Relaxed crystal structures

Ba8O7(O2) (R-3m), relaxed in r2SCAN:
{"group": "R-3m", "cell": {"a": 7.967, "c": 19.398}, "sites": [["Ba", "6c", 0, 0, 0.243], ["Ba", "18h", 0.4922, 0.5078, 0.2504], ["O", "6c", 0, 0, 0.0377], ["O", "3b", 0, 0, 0.5], ["O", "9d", 0.5, 0, 0.5], ["O", "9e", 0.5, 0, 0]]}

Ba3SnO5 (P4/mmm), relaxed in r2SCAN:
{"group": "P4/mmm", "cell": {"a": 4.118, "c": 9.381}, "sites": [["Sn", "1a", 0, 0, 0], ["O", "2f", 0, 0.5, 0], ["O", "2g", 0, 0, 0.2215], ["Ba", "2h", 0.5, 0.5, 0.2104], ["Ba", "1b", 0, 0, 0.5], ["O", "1d", 0.5, 0.5, 0.5]]}

Ba3SnO5 (P4/mmm), relaxed in BEEF-vdW:
{"group": "P4/mmm", "cell": {"a": 4.179, "c": 9.459}, "sites": [["Sn", "1a", 0, 0, 0], ["O", "2f", 0, 0.5, 0], ["O", "2g", 0, 0, 0.2227], ["Ba", "2h", 0.5, 0.5, 0.21], ["Ba", "1b", 0, 0, 0.5], ["O", "1d", 0.5, 0.5, 0.5]]}

Sr3SnO5 (Imma), relaxed in r2SCAN:
{"group": "Imma", "cell": {"a": 5.602, "b": 17.633, "c": 5.756}, "sites": [["Sr", "4e", 0, 0.25, 0.0223], ["Sr", "8h", 0, 0.1081, 0.5114], ["Sn", "4a", 0, 0, 0], ["O", "4e", 0, 0.25, 0.4583], ["O", "8g", 0.25, 0.0137, 0.25], ["O", "8h", 0, 0.1161, 0.9518]]}

Sr5Sn2O9 (P42/mnm), relaxed in r2SCAN:
{"group": "P4_2/mnm", "cell": {"a": 5.736, "c": 30.042}, "sites": [["Sn", "8j", 0.2499, 0.2499, 0.1457], ["Sr", "4f", 0.2272, 0.2272, 0], ["Sr", "8j", 0.2381, 0.2381, 0.4172], ["Sr", "8j", 0.2601, 0.2601, 0.2931], ["O", "4g", 0.2149, 0.7851, 0], ["O", "8j", 0.2868, 0.2868, 0.0779], ["O", "8j", 0.2137, 0.2137, 0.2136], ["O", "4e", 0, 0, 0.1345], ["O", "4e", 0, 0, 0.3439], ["O", "8h", 0, 0.5, 0.1453]]}

Ba9Sn4O17 (I-4), relaxed in r2SCAN:
{"group": "I-4", "cell": {"a": 15.584, "c": 4.148}, "sites": [["Ba", "2b", 0, 0, 0.5], ["Ba", "8g", 0.2102, 0.1461, 0.4995], ["Ba", "8g", 0.0654, 0.3616, 0.4905], ["Sn", "8g", 0.0334, 0.1868, -0.0008], ["O", "8g", 0.0325, 0.1831, 0.4996], ["O", "8g", 0.1087, 0.0761, -0.0009], ["O", "8g", 0.1434, 0.2621, 0.0071], ["O", "8g", -0.0453, 0.2937, -0.0042], ["O", "2c", 0, 0.5, 0.25]]}

Ra9Sn4O17 (I-4), relaxed in r2SCAN:
{"group": "I-4", "cell": {"a": 15.968, "c": 4.204}, "sites": [["Ra", "2b", 0, 0, 0.5], ["Ra", "8g", 0.2096, 0.1464, 0.5001], ["Ra", "8g", 0.0652, 0.3601, 0.4939], ["Sn", "8g", 0.0325, 0.1845, 0.0002], ["O", "8g", 0.0317, 0.1816, 0.5007], ["O", "8g", 0.108, 0.0758, -0.0008], ["O", "8g", 0.1397, 0.2583, 0.0083], ["O", "8g", -0.0438, 0.2897, -0.0017], ["O", "2c", 0, 0.5, 0.25]]}

Ra9Sn4O16(O2) (P4/m), relaxed in r2SCAN:
{"group": "P4/m", "cell": {"a": 16.043, "c": 4.217}, "sites": [["Ra", "1b", 0, 0, 0.5], ["Ra", "1c", 0.5, 0.5, 0], ["Ra", "4k", 0.2115, 0.1427, 0.5], ["Ra", "4j", 0.7076, 0.6465, 0], ["Ra", "4k", 0.0718, 0.3531, 0.5], ["Ra", "4j", 0.5651, 0.8602, 0], ["Sn", "4j", 0.0351, 0.1823, 0], ["Sn", "4k", 0.5321, 0.6842, 0.5], ["O", "4k", 0.0346, 0.1792, 0.5], ["O", "4j", 0.5316, 0.6815, 0], ["O", "4j", 0.1085, 0.0734, 0], ["O", "4k", 0.6073, 0.5759, 0.5], ["O", "4j", 0.1437, 0.2532, 0], ["O", "4k", 0.6391, 0.758, 0.5], ["O", "4j", -0.0389, 0.2888, 0], ["O", "4k", 0.4558, 0.7882, 0.5], ["O", "4i", 0, 0.5, 0.3228]]}

Ba5Sn2O9 (C2/m), relaxed in r2SCAN:
{"group": "C2/m", "cell": {"a": 21.877, "b": 4.125, "c": 14.045, "beta": 120.34}, "sites": [["Ba", "2b", 0, 0.5, 0], ["Ba", "2c", 0, 0, 0.5], ["Ba", "4i", 0.6971, 0, 0.0642], ["Ba", "4i", 0.4295, 0, 0.6704], ["Ba", "4i", 0.6325, 0, 0.7441], ["Ba", "4i", 0.2191, 0, 0.5966], ["Sn", "4i", 0.0674, 0, 0.8676], ["Sn", "4i", 0.8569, 0, 0.7898], ["O", "4i", 0.5656, 0, 0.8702], ["O", "4i", 0.3578, 0, 0.7919], ["O", "4i", 0.1012, 0, 0.0358], ["O", "4i", 0.9613, 0, 0.8261], ["O", "4i", 0.1719, 0, 0.9031], ["O", "4i", 0.0345, 0, 0.7025], ["O", "4i", 0.8184, 0, 0.619], ["O", "4i", 0.7569, 0, 0.7682], ["O", "4i", 0.4007, 0, 0.4627]]}

Ba5Sn2O9 (I4/mmm), relaxed in r2SCAN:
{"group": "I4/mmm", "cell": {"a": 4.136, "c": 32.07}, "sites": [["Ba", "2a", 0, 0, 0], ["Ba", "4e", 0, 0, 0.4155], ["Ba", "4e", 0, 0, 0.2932], ["Sn", "4e", 0, 0, 0.1459], ["O", "2b", 0, 0, 0.5], ["O", "4e", 0, 0, 0.0812], ["O", "4e", 0, 0, 0.2105], ["O", "8g", 0, 0.5, 0.1458]]}

Ba5Sn2O9 (C2), relaxed in r2SCAN:
{"group": "C2", "cell": {"a": 13.953, "b": 4.152, "c": 19.217, "beta": 99.83}, "sites": [["Ba", "4c", 0.1262, 0.5, -0.0305], ["Ba", "4c", -0.0107, 0.5004, -0.2387], ["Ba", "4c", 0.2626, 0.5001, 0.1795], ["Ba", "4c", -0.1359, 0.4902, -0.4448], ["Ba", "4c", 0.3962, 0.5084, 0.3843], ["Sn", "4c", -0.0691, 0, -0.105], ["Sn", "4c", -0.2047, -0.0003, -0.3169], ["O", "4c", -0.069, 0.4999, -0.1046], ["O", "4c", -0.2022, 0.4995, -0.3132], ["O", "2a", 0, 0, 0], ["O", "4c", -0.1395, 0.0006, -0.2097], ["O", "4c", -0.269, 0.0105, -0.4232], ["O", "4c", 0.065, -0.0006, -0.1373], ["O", "4c", 0.2028, -0.0006, 0.0724], ["O", "4c", -0.0664, -0.0041, -0.3433], ["O", "4c", 0.3405, -0.0073, 0.2854], ["O", "2b", 0, 0.2172, 0.5]]}

Ba3SnO5 (C2), relaxed in r2SCAN:
{"group": "C2", "cell": {"a": 13.96, "b": 4.146, "c": 12.418, "beta": 117.67}, "sites": [["Ba", "4c", 0.1123, 0.5, -0.0492], ["Ba", "4c", -0.1098, 0.49, -0.4048], ["Ba", "4c", 0.3415, 0.5083, 0.3011], ["Sn", "4c", -0.1175, -0.0005, -0.1843], ["O", "4c", -0.1136, 0.4994, -0.1787], ["O", "2a", 0, 0.0009, 0], ["O", "4c", -0.2325, 0.0103, -0.3675], ["O", "4c", 0.0081, -0.0045, -0.2301], ["O", "4c", 0.2386, -0.0077, 0.1303], ["O", "2b", 0, 0.2199, 0.5]]}

Ba5Sn2O9 (C2), relaxed in r2SCAN:
{"group": "C2", "cell": {"a": 18.392, "b": 4.141, "c": 22.862, "beta": 109.41}, "sites": [["Ba", "2b", 0, -0.015, 0.5], ["Ba", "4c", 0.1032, 0.469, 0.0616], ["Ba", "4c", 0.0052, 0.4678, 0.2023], ["Ba", "4c", 0.2009, 0.4693, -0.0785], ["Ba", "4c", -0.0912, 0.4753, 0.3421], ["Ba", "4c", 0.2985, 0.4686, -0.2187], ["Ba", "4c", -0.1754, 0.4728, 0.4769], ["Ba", "4c", 0.3958, 0.4516, -0.3623], ["Sn", "4c", -0.0487, -0.031, 0.0703], ["Sn", "4c", -0.1467, -0.0303, 0.2107], ["Sn", "4c", -0.246, -0.0313, 0.3508], ["O", "4c", -0.0488, 0.469, 0.0702], ["O", "4c", -0.1462, 0.4695, 0.2103], ["O", "4c", -0.2456, 0.469, 0.3483], ["O", "2a", 0, -0.031, 0], ["O", "4c", -0.0974, -0.031, 0.1408], ["O", "4c", -0.1989, -0.0324, 0.2789], ["O", "4c", -0.2837, -0.0365, 0.4267], ["O", "4c", 0.0604, -0.0308, 0.136], ["O", "4c", 0.1579, -0.0309, -0.0046], ["O", "4c", -0.0368, -0.0304, 0.2773], ["O", "4c", 0.2556, -0.0302, -0.1443], ["O", "4c", -0.1338, -0.0273, 0.4134], ["O", "4c", 0.3573, -0.0269, -0.2885], ["O", "4c", 0.0421, 0.5379, 0.434]]}
